Relaxed structures: Ibam SiSe2(110) on P4/mbm KAlF4(001)

4 cells of SiSe2(110) on 5 of KAlF4(001), with [001] along [120]; the film is strained by −1.9% and −4.8% in the plane and +1.1% along its normal. The learned potential PET-MAD placed the film on the substrate, for up to three pairs of terminations. DFT then relaxed up to 6 Å on each side of the interface, with the rest of the substrate held and the rest of the film rigid, and the same atoms of each slab alone.

The interface (30 Al, 120 F, 30 K, 64 Se and 32 Si atoms), relaxed in r2SCAN+rVV10:
276
Lattice="4.9816 9.9631 0 -9.9631 4.9816 0 0 0 51.84" pbc="T T F"
K -0.01 2.484 6.786
K -4.992 7.466 6.786
K -0.01 7.466 6.786
K -4.992 12.448 6.786
K -0.01 12.448 6.786
F -2.5 2.501 7.44
F -5.003 4.974 7.44
F -0.022 4.974 7.44
F -7.482 7.482 7.44
F -2.5 7.482 7.44
F 2.482 7.482 7.44
F -5.003 9.956 7.44
F -0.022 9.956 7.44
F 4.96 9.956 7.44
F -2.5 12.464 7.44
F -0.959 1.542 9.21
Al -2.501 2.493 9.212
F -4.047 3.437 9.213
F 0.935 3.436 9.213
F -6.522 4.021 9.232
F -1.54 4.021 9.232
Al -4.992 4.981 9.212
Al -0.01 4.981 9.212
F -8.446 5.946 9.209
F -3.464 5.946 9.209
F 1.517 5.945 9.209
F -5.94 6.524 9.21
F -0.959 6.524 9.21
Al -7.483 7.474 9.212
Al -2.501 7.474 9.212
Al 2.48 7.474 9.212
F -4.047 8.418 9.213
F 0.935 8.418 9.213
F -6.522 9.003 9.232
F -1.54 9.003 9.232
F 3.441 9.003 9.232
Al -4.992 9.963 9.212
Al -0.01 9.963 9.212
Al 4.971 9.963 9.212
F -3.464 10.927 9.209
F 1.517 10.927 9.209
F -5.94 11.505 9.21
F -0.959 11.505 9.21
Al -2.501 12.456 9.212
F -4.047 13.4 9.213
F -0.003 0.007 10.983
F -2.506 2.484 10.984
F -4.985 4.989 10.983
F -0.003 4.989 10.983
F -7.487 7.465 10.984
F -2.506 7.465 10.984
F 2.476 7.465 10.984
F -4.985 9.97 10.983
F -0.003 9.97 10.983
F -2.506 12.447 10.984
K -4.982 2.491 12.294
K 0 2.491 12.294
K -7.472 4.982 12.294
K -2.491 4.982 12.294
K 2.491 4.982 12.294
K -4.982 7.472 12.294
K 0 7.472 12.294
K -2.491 9.963 12.294
K 2.491 9.963 12.294
K -4.982 12.454 12.294
F 0 0 13.588
F -2.491 2.491 13.588
F -4.982 4.982 13.588
F 0 4.982 13.588
F -7.472 7.472 13.588
F -2.491 7.472 13.588
F 2.491 7.472 13.588
F -4.982 9.963 13.588
F 0 9.963 13.588
F -2.491 12.454 13.588
Al 0 0 15.356
F -0.945 1.546 15.356
Al -2.491 2.491 15.356
F -4.037 3.436 15.356
F 0.945 3.436 15.356
F -6.527 4.037 15.356
F -1.546 4.037 15.356
Al -4.982 4.982 15.356
Al 0 4.982 15.356
F -8.417 5.926 15.356
F -3.436 5.926 15.356
F 1.546 5.926 15.356
F -5.926 6.528 15.356
F -0.945 6.527 15.356
Al -7.472 7.472 15.356
Al -2.491 7.472 15.356
Al 2.491 7.472 15.356
F -4.037 8.417 15.356
F 0.945 8.417 15.356
F -6.527 9.018 15.356
F -1.546 9.018 15.356
F 3.436 9.018 15.356
Al -4.982 9.963 15.356
Al 0 9.963 15.356
F -3.436 10.908 15.356
F 1.546 10.908 15.356
F -5.926 11.509 15.356
F -0.945 11.509 15.356
Al -2.491 12.454 15.356
F -4.037 13.399 15.356
F 0 0 17.124
F -2.491 2.491 17.124
F -4.982 4.982 17.124
F 0 4.982 17.124
F -7.472 7.472 17.124
F -2.491 7.472 17.124
F 2.491 7.472 17.124
F -4.982 9.963 17.124
F 0 9.963 17.124
F -2.491 12.454 17.124
K -4.982 2.491 18.418
K 0 2.491 18.418
K -7.472 4.982 18.418
K -2.491 4.982 18.418
K 2.491 4.982 18.418
K -4.982 7.472 18.418
K 0 7.472 18.418
K -2.491 9.963 18.418
K 2.491 9.963 18.418
K -4.982 12.454 18.418
F -2.386 2.417 19.734
F -0.048 5.014 19.716
F -5.032 5.053 19.714
F -7.408 7.394 19.727
F -2.433 7.443 19.713
F 2.519 7.48 19.724
F -5.015 10.007 19.704
F -0.035 9.996 19.731
F -2.45 12.434 19.713
F -0.053 0.08 19.763
F -4.025 3.43 21.32
F 0.961 3.433 21.373
F -4.029 8.425 21.381
F 0.94 8.427 21.435
F -4.037 13.408 21.392
Al -2.498 2.474 21.499
F -6.529 4.034 21.48
F -1.55 4.018 21.505
Al -4.973 4.965 21.482
Al -0.001 4.965 21.485
F -8.419 5.911 21.527
F -3.431 5.911 21.465
F 1.54 5.92 21.462
F -0.967 6.494 21.549
Al -7.47 7.452 21.493
Al -2.495 7.463 21.479
Al 2.477 7.477 21.493
F -6.531 9.004 21.464
F -1.558 9.014 21.495
F 3.428 9.017 21.525
Al -4.988 9.957 21.472
Al -0.014 9.959 21.504
Al 4.977 9.957 21.536
F -3.444 10.908 21.468
F 1.536 10.894 21.489
F -5.96 11.485 21.52
F -0.976 11.49 21.54
Al -2.502 12.46 21.482
F -5.939 6.491 21.594
F -0.971 1.517 21.651
F -4.899 4.861 23.245
F 0.052 4.903 23.249
F -2.561 7.489 23.238
F -4.965 9.921 23.236
F -2.554 12.495 23.247
F -2.623 2.528 23.263
F -7.526 7.51 23.256
F 2.432 7.485 23.258
F 0 9.938 23.276
F -4.929 14.856 23.311
K -7.365 4.983 23.946
K -2.418 4.966 23.923
K -7.433 9.987 23.867
K -2.519 10.045 23.89
K 2.486 10.006 23.952
Se 0.947 2.372 25.836
Se 0.072 12.27 25.946
Se -5.812 12.623 25.874
Se -2.326 7.59 26.087
Se 0.901 5.951 26.946
Se -5.429 5.817 27.199
Se -6.032 9.182 27.328
Si 1.679 3.857 27.375
Si 3.108 6.316 27.382
Si -4.478 3.792 27.599
Se -2.921 10.849 27.577
Si -3.279 6.351 27.704
Se 3.214 10.753 27.657
Si 0.408 1.422 27.825
Se -2.281 4.314 27.841
Si 4.319 8.766 27.842
Si -0.711 11.293 27.851
Si -2.014 8.803 27.971
Se -8.51 4.438 28.322
Se 0.168 9.263 28.384
Se 0.979 2.981 29.366
Se 3.442 7.361 29.383
Se -5.251 2.813 29.5
Se -3.003 7.582 29.601
Se -2.056 1.088 31.166
Se -5.792 6.07 31.166
Se 0.435 6.07 31.166
Se -3.301 11.052 31.166
Se -8.872 4.484 32.469
Se -2.645 4.484 32.469
Se -6.381 9.466 32.469
Se -0.154 9.466 32.469
Si -1.72 2.472 32.931
Si -6.711 4.976 32.926
Si -0.484 4.976 32.926
Si -5.456 7.454 32.931
Si 0.771 7.454 32.931
Si -4.22 9.957 32.926
Si 2.007 9.957 32.926
Si -2.965 12.435 32.931
Se -5.787 2.966 33.393
Se 0.44 2.966 33.393
Se -3.296 7.947 33.393
Se 2.931 7.948 33.393
Se -2.634 1.375 34.691
Se -6.37 6.357 34.691
Se -0.143 6.357 34.691
Se -3.879 11.338 34.691
Se -9.232 4.677 36.319
Se -3.005 4.677 36.319
Se -6.742 9.658 36.319
Se -0.514 9.658 36.319
Se -6.085 3.091 37.621
Se 0.142 3.091 37.621
Se -3.594 8.072 37.621
Se 2.633 8.072 37.621
Si -3.924 3.583 38.079
Si -8.896 6.06 38.083
Si -2.67 6.06 38.083
Si -7.661 8.564 38.079
Si -1.434 8.564 38.079
Si -6.406 11.042 38.083
Si -0.179 11.042 38.083
Si -5.17 13.546 38.079
Se -3.001 1.573 38.545
Se -6.737 6.554 38.545
Se -0.51 6.554 38.545
Se -4.246 11.536 38.545
Se -9.81 4.963 39.843
Se -3.583 4.963 39.843
Se -7.319 9.945 39.843
Se -1.092 9.945 39.843
Se -6.549 3.344 41.444
Se -0.322 3.345 41.444
Se -4.058 8.326 41.444
Se 2.169 8.326 41.444
Se -3.4 1.774 42.812
Se -7.136 6.755 42.812
Se -0.909 6.755 42.812
Se -4.645 11.737 42.812
Si -1.22 2.238 43.206
Si -6.204 4.728 43.204
Si 0.023 4.728 43.204
Si -4.956 7.22 43.206
Si 1.271 7.22 43.206
Si -3.714 9.71 43.204
Si 2.513 9.71 43.204
Si -2.465 12.202 43.206
Se -0.291 0.217 43.614
Se -4.027 5.199 43.614
Se 2.2 5.199 43.614
Se -1.537 10.18 43.614
Se -7.096 3.62 44.964
Se -0.869 3.62 44.964
Se -4.605 8.602 44.964
Se 1.622 8.602 44.964

The strained slab of Ibam SiSe2(110) alone (64 Se and 32 Si atoms), relaxed in r2SCAN+rVV10:
96
Lattice="4.9816 9.9631 0 -9.9631 4.9816 0 0 0 33.6" pbc="T T F"
Se -8.477 7.769 7.212
Se -6.214 12.102 7.224
Se -2.12 7.563 7.383
Se -0.01 12.316 7.357
Se -1.6 0.809 8.211
Se -5.289 5.915 8.49
Se -8.403 4.264 8.587
Si 0.57 1.323 8.659
Si 4.328 8.754 8.663
Si -4.476 3.852 8.962
Si -3.103 6.3 8.973
Se -2.939 10.788 8.994
Se 0.84 5.875 9.103
Si 1.77 3.809 9.229
Se -2.244 4.212 9.173
Si 3.063 6.306 9.238
Si -1.896 8.794 9.278
Si -0.764 11.352 9.27
Se -6.036 9.255 9.772
Se 0.242 9.376 9.764
Se 0.848 2.349 10.684
Se 3.694 7.915 10.694
Se -5.33 2.936 10.865
Se -2.794 7.488 10.89
Se -2.02 1.124 12.592
Se -5.756 6.106 12.592
Se 0.471 6.106 12.592
Se -3.265 11.087 12.592
Se -8.836 4.52 13.895
Se -2.609 4.52 13.895
Se -6.345 9.502 13.895
Se -0.118 9.502 13.895
Si -1.684 2.508 14.356
Si -6.675 5.012 14.352
Si -0.448 5.012 14.352
Si -5.42 7.489 14.356
Si 0.807 7.489 14.356
Si -4.184 9.993 14.352
Si 2.043 9.993 14.352
Si -2.93 12.471 14.356
Se -5.751 3.002 14.819
Se 0.476 3.002 14.819
Se -3.261 7.983 14.819
Se 2.966 7.983 14.819
Se -2.598 1.411 16.117
Se -6.334 6.393 16.117
Se -0.107 6.393 16.117
Se -3.843 11.374 16.117
Se -9.197 4.713 17.744
Se -2.97 4.713 17.744
Se -6.706 9.694 17.744
Se -0.479 9.694 17.744
Se -6.049 3.127 19.047
Se 0.178 3.127 19.047
Se -3.559 8.108 19.047
Se 2.668 8.108 19.047
Si -3.889 3.618 19.505
Si -8.861 6.096 19.509
Si -2.634 6.096 19.509
Si -7.625 8.6 19.505
Si -1.398 8.6 19.505
Si -6.37 11.078 19.509
Si -0.143 11.078 19.509
Si -5.134 13.582 19.505
Se -2.965 1.609 19.971
Se -6.701 6.59 19.971
Se -0.474 6.59 19.971
Se -4.21 11.572 19.971
Se -9.774 4.999 21.269
Se -3.547 4.999 21.269
Se -7.284 9.981 21.269
Se -1.057 9.981 21.269
Se -6.513 3.38 22.87
Se -0.286 3.38 22.87
Se -4.023 8.362 22.87
Se 2.204 8.362 22.87
Se -3.364 1.809 24.238
Se -7.1 6.791 24.238
Se -0.873 6.791 24.238
Se -4.609 11.773 24.238
Si -1.184 2.274 24.632
Si -6.169 4.764 24.63
Si 0.058 4.764 24.63
Si -4.92 7.256 24.632
Si 1.307 7.256 24.632
Si -3.678 9.746 24.63
Si 2.549 9.746 24.63
Si -2.429 12.237 24.632
Se -0.256 0.253 25.04
Se -3.992 5.234 25.04
Se 2.235 5.234 25.04
Se -1.501 10.216 25.04
Se -7.06 3.656 26.39
Se -0.834 3.656 26.39
Se -4.57 8.637 26.39
Se 1.657 8.637 26.39
